Relaxed structures: Nb(110) on ZrO2(001) (baddeleyite structure)

The metal film is strained to fit the substrate, and the learned potential PET-MAD placed it. DFT then relaxed the substrate's upper half and the film's two nearest planes, with the rest of the film rigid.

The substrate's slab alone (48 O and 24 Zr atoms), relaxed in r2SCAN+rVV10:
72
Lattice="0 5.2324 0 -15.392 0 0 0 0 29.929" pbc="T T F"
O -13.89 1.522 5.5
O -8.759 1.522 5.5
O -3.629 1.522 5.5
O -11.561 4.196 5.853
O -6.431 4.196 5.853
O -1.3 4.196 5.853
Zr -15.112 0.241 6.418
Zr -9.981 0.241 6.418
Zr -4.851 0.241 6.418
Zr -12.736 2.785 6.655
Zr -7.605 2.785 6.655
Zr -2.474 2.785 6.655
O -11.226 1.551 7.164
O -6.096 1.551 7.164
O -0.965 1.551 7.164
O -14.319 3.913 7.59
O -9.188 3.913 7.59
O -4.058 3.913 7.59
O -13.962 1.223 8.071
O -8.831 1.223 8.071
O -3.7 1.223 8.071
O -11.979 3.55 8.598
O -6.849 3.55 8.598
O -1.718 3.55 8.598
Zr -10.307 2.394 9.004
Zr -5.176 2.394 9.004
Zr -0.045 2.394 9.004
Zr -13.178 4.996 9.369
Zr -8.047 4.996 9.369
Zr -2.917 4.996 9.369
O -11.52 0.945 9.763
O -6.389 0.945 9.763
O -1.259 0.945 9.763
O -14.768 3.881 10.402
O -9.638 3.881 10.402
O -4.507 3.881 10.402
O -14.315 1.329 10.714
O -9.185 1.329 10.714
O -4.054 1.329 10.714
O -12.39 4.274 11.239
O -7.26 4.274 11.239
O -2.129 4.274 11.239
Zr -10.753 0.237 11.675
Zr -5.622 0.237 11.675
Zr -0.491 0.237 11.675
Zr -13.614 2.849 12.033
Zr -8.484 2.849 12.033
Zr -3.353 2.849 12.033
O -11.955 1.673 12.448
O -6.824 1.673 12.448
O -1.694 1.673 12.448
O -15.086 4.016 12.957
O -9.956 4.016 12.957
O -4.825 4.016 12.957
O -14.745 1.33 13.477
O -9.614 1.33 13.477
O -4.484 1.33 13.477
O -12.686 3.705 13.861
O -7.555 3.705 13.861
O -2.425 3.705 13.861
Zr -11.193 2.454 14.391
Zr -6.062 2.454 14.391
Zr -0.931 2.454 14.391
Zr -13.939 5.005 14.624
Zr -8.808 5.005 14.624
Zr -3.678 5.005 14.624
O -12.371 1.054 15.202
O -7.24 1.054 15.202
O -2.109 1.054 15.202
O -15.166 3.724 15.535
O -10.035 3.724 15.535
O -4.904 3.724 15.535

The strained film alone (44 Nb atoms), relaxed in r2SCAN+rVV10:
44
Lattice="0 5.2324 0 -15.392 0 0 0 0 29.929" pbc="T T F"
Nb -4.932 0.322 17.522
Nb -2.133 0.798 17.522
Nb -14.727 1.274 17.522
Nb -11.928 1.749 17.522
Nb -9.13 2.225 17.522
Nb -6.331 2.701 17.522
Nb -3.533 3.176 17.522
Nb -0.734 3.652 17.522
Nb -13.328 4.128 17.522
Nb -10.529 4.603 17.522
Nb -7.731 5.079 17.522
Nb -12.628 0.322 19.857
Nb -9.83 0.797 19.857
Nb -7.031 1.273 19.857
Nb -4.232 1.749 19.857
Nb -1.434 2.224 19.857
Nb -14.027 2.7 19.857
Nb -11.229 3.176 19.857
Nb -8.43 3.651 19.857
Nb -5.632 4.127 19.857
Nb -2.833 4.603 19.857
Nb -0.035 5.078 19.857
Nb -4.932 0.32 22.251
Nb -2.133 0.796 22.251
Nb -14.726 1.271 22.251
Nb -11.928 1.747 22.251
Nb -9.129 2.223 22.251
Nb -6.331 2.698 22.251
Nb -3.532 3.174 22.251
Nb -0.734 3.65 22.251
Nb -13.327 4.125 22.251
Nb -10.529 4.601 22.251
Nb -7.73 5.077 22.251
Nb -12.628 0.32 24.581
Nb -9.829 0.796 24.581
Nb -7.031 1.271 24.581
Nb -4.232 1.747 24.581
Nb -1.434 2.223 24.581
Nb -14.027 2.698 24.581
Nb -11.228 3.174 24.581
Nb -8.43 3.65 24.581
Nb -5.631 4.125 24.581
Nb -2.833 4.601 24.581
Nb -0.034 5.077 24.581
